Relaxed crystal structures

LuAgSn (P63mc), relaxed in r2SCAN:
{"group": "P6_3mc", "cell": {"a": 4.654, "c": 7.286}, "sites": [["Lu", "2a", 0, 0, 0], ["Ag", "2b", "1/3", "2/3", 0.1786], ["Sn", "2b", "1/3", "2/3", 0.7792]]}

Cu3Sn (Pmmn), no spin, relaxed in r2SCAN:
{"group": "Pmmn", "origin": 1, "cell": {"a": 5.482, "b": 4.264, "c": 4.8}, "sites": [["Sn", "2a", 0, 0, 0.6573], ["Cu", "2b", 0, 0.5, 0.2978], ["Cu", "4f", 0.2465, 0, 0.1549]]}

Ti2Cu4Sn3 (P3m1), relaxed in r2SCAN:
{"group": "P3m1", "cell": {"a": 4.208, "c": 10.46}, "sites": [["Sn", "1a", 0, 0, 0], ["Cu", "1b", "1/3", "2/3", 0.088], ["Ti", "1c", "2/3", "1/3", 0.1738], ["Sn", "1b", "1/3", "2/3", 0.3394], ["Cu", "1c", "2/3", "1/3", 0.4253], ["Ti", "1a", 0, 0, 0.5094], ["Sn", "1c", "2/3", "1/3", 0.6781], ["Cu", "1a", 0, 0, 0.7556], ["Cu", "1b", "1/3", "2/3", 0.8336]]}

ScAgSn (P63mc), relaxed in r2SCAN:
{"group": "P6_3mc", "cell": {"a": 4.585, "c": 7.086}, "sites": [["Sc", "2a", 0, 0, 0], ["Ag", "2b", "1/3", "2/3", 0.1777], ["Sn", "2b", "1/3", "2/3", 0.7786]]}

ScAgSn (Pnma), no spin, relaxed in r2SCAN:
{"group": "Pnma", "cell": {"a": 7.191, "b": 4.335, "c": 8.244}, "sites": [["Sc", "4c", 0.0316, 0.25, 0.6916], ["Ag", "4c", 0.1315, 0.25, 0.0568], ["Sn", "4c", 0.238, 0.25, 0.3778]]}

Sc4Ag2ZnSn2 (P-3m1), relaxed in r2SCAN:
{"group": "P-3m1", "cell": {"a": 4.736, "c": 9.761}, "sites": [["Zn", "1a", 0, 0, 0], ["Sc", "2d", "1/3", "2/3", 0.1111], ["Sn", "2d", "2/3", "1/3", 0.213], ["Sc", "2c", 0, 0, 0.3376], ["Ag", "2d", "1/3", "2/3", 0.4713]]}

Sc4Ag2ZnSn2 (P-3m1), no spin, relaxed in r2SCAN:
{"group": "P-3m1", "cell": {"a": 4.64, "c": 10.453}, "sites": [["Zn", "1a", 0, 0, 0], ["Sc", "2d", "1/3", "2/3", 0.1013], ["Sn", "2d", "2/3", "1/3", 0.2089], ["Sc", "2c", 0, 0, 0.3455], ["Ag", "2d", "1/3", "2/3", 0.499]]}

ScAgSn (F-43m), no spin, relaxed in r2SCAN:
{"group": "F-43m", "cell": {"a": 6.48}, "sites": [["Sn", "4a", 0, 0, 0], ["Sc", "4b", 0.5, 0.5, 0.5], ["Ag", "4c", 0.25, 0.25, 0.25]]}

La3AgCd3Sn2 (P-62m), relaxed in r2SCAN:
{"group": "P-62m", "cell": {"a": 7.705, "c": 4.742}, "sites": [["La", "3g", 0.5884, 0, 0.5], ["Cd", "3f", 0.2329, 0, 0], ["Sn", "2c", "1/3", "2/3", 0], ["Ag", "1b", 0, 0, 0.5]]}
